Relaxed structures from a DFT study of the reaction SiH2Cl2(g) → SiH2Cl* + Cl* (dissociative adsorption) at the two atoms of one dimer (bare Si and bare Si) on otherwise H-covered Si(001)-2×1, with one C atom just under the site

They can include metastable forms and reference structures, such as a clean host or a free molecule. Learned potentials proposed many of the starting structures, and made any amorphous part.

A slab (CCl2H48Si112), relaxed in r2SCAN+rVV10 with the first 64 atoms held:
163
Lattice="15.3748 0 0 0 15.3748 0 0 0 27.5" pbc="T T F"
H 1.922 0.789 6
H 5.766 0.789 6
H 9.609 0.789 6
H 13.453 0.789 6
H 1.922 3.055 6
H 5.766 3.055 6
H 9.609 3.055 6
H 13.453 3.055 6
H 1.922 4.633 6
H 5.766 4.633 6
H 9.609 4.633 6
H 13.453 4.633 6
H 1.922 6.899 6
H 5.766 6.899 6
H 9.609 6.899 6
H 13.453 6.899 6
H 1.922 8.476 6
H 5.766 8.476 6
H 9.609 8.476 6
H 13.453 8.476 6
H 1.922 10.742 6
H 5.766 10.742 6
H 9.609 10.742 6
H 13.453 10.742 6
H 1.922 12.32 6
H 5.766 12.32 6
H 9.609 12.32 6
H 13.453 12.32 6
H 1.922 14.586 6
H 5.766 14.586 6
H 9.609 14.586 6
H 13.453 14.586 6
Si 1.922 1.922 6.968
Si 5.766 1.922 6.968
Si 9.609 1.922 6.968
Si 13.453 1.922 6.968
Si 1.922 5.766 6.968
Si 5.766 5.766 6.968
Si 9.609 5.766 6.968
Si 13.453 5.766 6.968
Si 1.922 9.609 6.968
Si 5.766 9.609 6.968
Si 9.609 9.609 6.968
Si 13.453 9.609 6.968
Si 1.922 13.453 6.968
Si 5.766 13.453 6.968
Si 9.609 13.453 6.968
Si 13.453 13.453 6.968
Si 0 1.922 8.327
Si 3.844 1.922 8.327
Si 7.687 1.922 8.327
Si 11.531 1.922 8.327
Si 0 5.766 8.327
Si 3.844 5.766 8.327
Si 7.687 5.766 8.327
Si 11.531 5.766 8.327
Si 0 9.609 8.327
Si 3.844 9.609 8.327
Si 7.687 9.609 8.327
Si 11.531 9.609 8.327
Si 0 13.453 8.327
Si 3.844 13.453 8.327
Si 7.687 13.453 8.327
Si 11.531 13.453 8.327
Si 11.56 0 9.689
Si 15.329 0.001 9.69
Si 7.649 3.833 9.658
Si 15.355 3.848 9.691
Si 3.901 3.857 9.694
Si 11.568 3.851 9.688
Si 3.903 7.675 9.694
Si 7.666 7.696 9.667
Si 11.574 7.68 9.689
Si 15.36 7.685 9.688
Si 3.858 11.534 9.678
Si 7.641 11.535 9.674
Si 11.554 11.53 9.692
Si 15.32 11.528 9.695
Si 3.865 15.372 9.679
Si 7.648 15.372 9.678
Si 9.586 3.826 10.927
Si 9.604 7.676 10.95
Si 1.912 0 10.958
Si 1.946 3.852 10.963
Si 1.949 7.681 10.964
Si 1.907 11.53 10.959
Si 9.586 11.543 10.952
Si 9.598 15.364 10.955
Si 13.441 0.008 11.146
Si 13.459 3.848 11.13
Si 5.81 3.869 11.139
Si 5.815 7.665 11.136
Si 13.469 7.691 11.126
Si 5.749 11.546 11.105
Si 5.756 15.366 11.109
Si 13.43 11.515 11.158
Si 9.588 1.917 12.249
Si 1.918 1.924 12.271
Si 9.515 5.738 12.258
Si 2.041 5.766 12.292
Si 1.911 9.607 12.274
Si 9.598 9.609 12.254
Si 1.907 13.452 12.274
Si 9.593 13.453 12.283
Si 5.75 1.917 12.485
Si 13.466 5.774 12.519
Si 5.734 9.619 12.477
Si 5.755 13.455 12.523
Si 13.431 13.453 12.545
Si 13.433 1.942 12.551
Si 6.113 5.77 12.583
Si 13.409 9.579 12.572
C 7.926 5.762 13.463
Si 3.74 1.919 13.749
Si 7.758 2.035 13.716
Si 0.168 5.767 13.748
Si 11.384 5.822 13.712
Si 7.734 9.565 13.716
Si 0.113 1.936 13.776
Si 11.371 1.954 13.772
Si 3.933 5.765 13.782
Si 11.341 9.505 13.809
Si 0.102 9.594 13.778
Si 3.733 9.614 13.756
Si 11.395 13.446 13.789
Si 0.098 13.453 13.775
Si 3.724 13.453 13.761
Si 7.779 13.467 13.778
Si 8.564 7.403 14.27
Si 8.301 4.203 14.601
Si 10.694 3.93 14.895
Si 0.719 0.005 14.986
Si 3.128 0.003 14.979
Si 10.778 0.021 14.983
Si 8.371 0.085 14.976
Si 0.775 3.858 14.981
Si 3.191 3.853 14.972
Si 0.769 7.674 14.981
Si 3.181 7.675 14.969
Si 0.715 11.525 14.988
Si 3.125 11.53 14.983
Si 8.393 11.489 14.986
Si 10.799 11.488 14.979
Si 10.741 7.593 15.14
H 7.626 4.436 15.918
H 7.423 7.014 15.857
H 11.032 3.941 16.35
H 0.193 0.008 16.384
H 3.669 0.005 16.371
H 11.298 0.034 16.383
H 7.836 0.07 16.37
H 3.706 3.799 16.374
H 0.26 3.872 16.382
H 0.26 7.655 16.385
H 3.685 7.722 16.375
H 0.189 11.526 16.385
H 3.667 11.528 16.375
H 7.847 11.489 16.374
H 11.301 11.501 16.385
Si 6.866 7.045 17.26
H 5.707 6.146 17.374
Cl 6.315 8.973 17.571
Cl 8.35 6.483 18.513

A slab (CCl2H48Si112), relaxed in r2SCAN+rVV10 with the first 64 atoms held:
163
Lattice="15.3748 0 0 0 15.3748 0 0 0 27.5" pbc="T T F"
H 1.922 0.789 6
H 5.766 0.789 6
H 9.609 0.789 6
H 13.453 0.789 6
H 1.922 3.055 6
H 5.766 3.055 6
H 9.609 3.055 6
H 13.453 3.055 6
H 1.922 4.633 6
H 5.766 4.633 6
H 9.609 4.633 6
H 13.453 4.633 6
H 1.922 6.899 6
H 5.766 6.899 6
H 9.609 6.899 6
H 13.453 6.899 6
H 1.922 8.476 6
H 5.766 8.476 6
H 9.609 8.476 6
H 13.453 8.476 6
H 1.922 10.742 6
H 5.766 10.742 6
H 9.609 10.742 6
H 13.453 10.742 6
H 1.922 12.32 6
H 5.766 12.32 6
H 9.609 12.32 6
H 13.453 12.32 6
H 1.922 14.586 6
H 5.766 14.586 6
H 9.609 14.586 6
H 13.453 14.586 6
Si 1.922 1.922 6.968
Si 5.766 1.922 6.968
Si 9.609 1.922 6.968
Si 13.453 1.922 6.968
Si 1.922 5.766 6.968
Si 5.766 5.766 6.968
Si 9.609 5.766 6.968
Si 13.453 5.766 6.968
Si 1.922 9.609 6.968
Si 5.766 9.609 6.968
Si 9.609 9.609 6.968
Si 13.453 9.609 6.968
Si 1.922 13.453 6.968
Si 5.766 13.453 6.968
Si 9.609 13.453 6.968
Si 13.453 13.453 6.968
Si 0 1.922 8.327
Si 3.844 1.922 8.327
Si 7.687 1.922 8.327
Si 11.531 1.922 8.327
Si 0 5.766 8.327
Si 3.844 5.766 8.327
Si 7.687 5.766 8.327
Si 11.531 5.766 8.327
Si 0 9.609 8.327
Si 3.844 9.609 8.327
Si 7.687 9.609 8.327
Si 11.531 9.609 8.327
Si 0 13.453 8.327
Si 3.844 13.453 8.327
Si 7.687 13.453 8.327
Si 11.531 13.453 8.327
Si 11.559 0 9.69
Si 15.329 0.001 9.69
Si 7.648 3.833 9.658
Si 15.356 3.848 9.691
Si 3.902 3.857 9.695
Si 11.566 3.851 9.688
Si 3.903 7.675 9.694
Si 7.666 7.695 9.667
Si 11.574 7.68 9.689
Si 15.36 7.685 9.688
Si 3.859 11.534 9.678
Si 7.641 11.535 9.675
Si 11.554 11.531 9.691
Si 15.32 11.528 9.694
Si 3.865 15.373 9.68
Si 7.648 15.372 9.679
Si 9.584 3.825 10.928
Si 1.912 0.002 10.958
Si 1.947 3.853 10.964
Si 1.949 7.68 10.964
Si 9.604 7.675 10.95
Si 1.906 11.532 10.957
Si 9.587 11.543 10.951
Si 9.597 15.363 10.956
Si 13.441 0.007 11.146
Si 13.459 3.846 11.127
Si 5.81 3.87 11.143
Si 5.815 7.662 11.137
Si 13.469 7.691 11.124
Si 5.749 11.546 11.105
Si 5.756 15.368 11.11
Si 13.43 11.516 11.156
Si 1.919 1.925 12.272
Si 9.587 1.917 12.25
Si 9.514 5.738 12.261
Si 2.042 5.766 12.294
Si 1.908 9.609 12.271
Si 9.605 9.609 12.25
Si 1.906 13.454 12.274
Si 9.593 13.452 12.285
Si 5.751 1.918 12.489
Si 13.434 1.941 12.55
Si 13.467 5.771 12.513
Si 5.733 9.617 12.476
Si 5.755 13.455 12.523
Si 13.43 13.453 12.545
Si 6.113 5.772 12.59
Si 13.408 9.581 12.567
C 7.927 5.764 13.472
Si 7.759 2.037 13.72
Si 0.165 5.764 13.745
Si 11.388 5.819 13.705
Si 7.74 9.562 13.706
Si 0.113 1.937 13.776
Si 3.74 1.921 13.752
Si 11.373 1.952 13.77
Si 3.932 5.767 13.789
Si 11.345 9.502 13.808
Si 0.099 9.597 13.773
Si 3.73 9.614 13.752
Si 11.394 13.443 13.791
Si 0.098 13.454 13.775
Si 3.724 13.455 13.76
Si 7.777 13.467 13.778
Si 8.581 7.401 14.272
Si 8.303 4.204 14.613
Si 10.699 3.928 14.891
Si 0.718 0.006 14.986
Si 3.127 0.005 14.98
Si 10.778 0.02 14.983
Si 8.371 0.085 14.977
Si 0.774 3.859 14.982
Si 3.191 3.854 14.979
Si 0.757 7.675 14.975
Si 3.166 7.679 14.968
Si 0.713 11.525 14.986
Si 3.123 11.531 14.979
Si 8.389 11.486 14.983
Si 10.797 11.483 14.981
Si 10.759 7.588 15.14
H 7.641 4.437 15.933
H 7.542 7.038 15.942
H 11.046 3.941 16.344
H 0.192 0.008 16.383
H 3.668 0.003 16.372
H 11.299 0.034 16.383
H 7.837 0.069 16.371
H 3.707 3.801 16.38
H 0.255 3.874 16.382
H 0.249 7.658 16.379
H 3.65 7.737 16.379
H 0.189 11.524 16.384
H 3.665 11.526 16.371
H 7.832 11.471 16.368
H 11.297 11.495 16.388
H 5.938 8.798 16.501
Si 6.85 7.787 17.06
Cl 5.833 6.393 18.125
Cl 8.298 8.67 18.159

A slab (CCl2H48Si112), relaxed in r2SCAN+rVV10 with the first 64 atoms held:
163
Lattice="15.3748 0 0 0 15.3748 0 0 0 27.5" pbc="T T F"
H 1.922 0.789 6
H 5.766 0.789 6
H 9.609 0.789 6
H 13.453 0.789 6
H 1.922 3.055 6
H 5.766 3.055 6
H 9.609 3.055 6
H 13.453 3.055 6
H 1.922 4.633 6
H 5.766 4.633 6
H 9.609 4.633 6
H 13.453 4.633 6
H 1.922 6.899 6
H 5.766 6.899 6
H 9.609 6.899 6
H 13.453 6.899 6
H 1.922 8.476 6
H 5.766 8.476 6
H 9.609 8.476 6
H 13.453 8.476 6
H 1.922 10.742 6
H 5.766 10.742 6
H 9.609 10.742 6
H 13.453 10.742 6
H 1.922 12.32 6
H 5.766 12.32 6
H 9.609 12.32 6
H 13.453 12.32 6
H 1.922 14.586 6
H 5.766 14.586 6
H 9.609 14.586 6
H 13.453 14.586 6
Si 1.922 1.922 6.968
Si 5.766 1.922 6.968
Si 9.609 1.922 6.968
Si 13.453 1.922 6.968
Si 1.922 5.766 6.968
Si 5.766 5.766 6.968
Si 9.609 5.766 6.968
Si 13.453 5.766 6.968
Si 1.922 9.609 6.968
Si 5.766 9.609 6.968
Si 9.609 9.609 6.968
Si 13.453 9.609 6.968
Si 1.922 13.453 6.968
Si 5.766 13.453 6.968
Si 9.609 13.453 6.968
Si 13.453 13.453 6.968
Si 0 1.922 8.327
Si 3.844 1.922 8.327
Si 7.687 1.922 8.327
Si 11.531 1.922 8.327
Si 0 5.766 8.327
Si 3.844 5.766 8.327
Si 7.687 5.766 8.327
Si 11.531 5.766 8.327
Si 0 9.609 8.327
Si 3.844 9.609 8.327
Si 7.687 9.609 8.327
Si 11.531 9.609 8.327
Si 0 13.453 8.327
Si 3.844 13.453 8.327
Si 7.687 13.453 8.327
Si 11.531 13.453 8.327
Si 11.56 0 9.689
Si 15.329 0.001 9.689
Si 7.647 3.833 9.659
Si 15.355 3.848 9.691
Si 3.902 3.857 9.696
Si 11.565 3.853 9.69
Si 3.903 7.674 9.695
Si 7.665 7.695 9.668
Si 11.574 7.678 9.69
Si 15.36 7.685 9.688
Si 3.858 11.535 9.677
Si 7.641 11.536 9.673
Si 11.557 11.532 9.689
Si 15.321 11.528 9.694
Si 3.865 15.372 9.679
Si 7.648 15.372 9.678
Si 9.582 3.829 10.931
Si 9.589 11.546 10.946
Si 1.912 0.002 10.957
Si 1.946 3.854 10.964
Si 1.949 7.68 10.964
Si 9.604 7.673 10.952
Si 1.907 11.53 10.958
Si 9.598 15.362 10.954
Si 13.441 0.007 11.146
Si 13.459 3.848 11.129
Si 5.81 3.872 11.144
Si 5.815 7.661 11.138
Si 13.469 7.69 11.125
Si 5.749 11.547 11.103
Si 5.756 15.368 11.108
Si 13.431 11.515 11.157
Si 9.589 1.915 12.246
Si 9.604 9.614 12.241
Si 1.919 1.926 12.272
Si 9.511 5.739 12.272
Si 2.042 5.767 12.294
Si 1.911 9.608 12.273
Si 1.905 13.454 12.272
Si 9.592 13.451 12.284
Si 5.751 1.918 12.486
Si 13.469 5.773 12.52
Si 5.731 9.619 12.472
Si 5.754 13.455 12.521
Si 13.431 13.452 12.545
Si 13.435 1.941 12.55
Si 6.11 5.771 12.595
Si 13.411 9.58 12.569
C 7.92 5.764 13.489
Si 7.762 2.035 13.712
Si 0.169 5.768 13.75
Si 11.388 5.813 13.714
Si 7.739 9.561 13.692
Si 0.113 1.937 13.777
Si 3.742 1.921 13.751
Si 11.373 1.95 13.768
Si 3.93 5.768 13.787
Si 11.342 9.505 13.801
Si 0.102 9.594 13.776
Si 3.733 9.614 13.754
Si 11.394 13.443 13.79
Si 0.097 13.454 13.774
Si 3.723 13.455 13.758
Si 7.776 13.465 13.778
Si 8.566 7.408 14.266
Si 8.302 4.194 14.619
Si 10.697 3.921 14.896
Si 0.719 0.006 14.985
Si 3.128 0.005 14.978
Si 10.777 0.019 14.982
Si 8.37 0.084 14.974
Si 0.777 3.859 14.982
Si 3.193 3.855 14.977
Si 0.771 7.677 14.982
Si 3.184 7.679 14.977
Si 0.714 11.525 14.984
Si 3.123 11.532 14.978
Si 8.388 11.478 14.974
Si 10.794 11.483 14.976
Si 10.741 7.593 15.125
H 7.638 4.388 15.939
H 11.052 3.926 16.346
H 0.193 0.007 16.383
H 3.668 0.002 16.37
H 11.297 0.032 16.382
H 7.837 0.071 16.369
H 3.711 3.803 16.377
H 0.26 3.872 16.383
H 0.256 7.66 16.384
H 3.688 7.736 16.381
H 0.19 11.526 16.383
H 3.661 11.535 16.371
H 7.839 11.457 16.364
H 11.289 11.491 16.387
Cl 6.937 7.261 16.647
H 9.148 8.784 17.706
Si 8.295 7.677 18.165
Cl 9.393 6.018 18.56
H 7.472 7.999 19.341
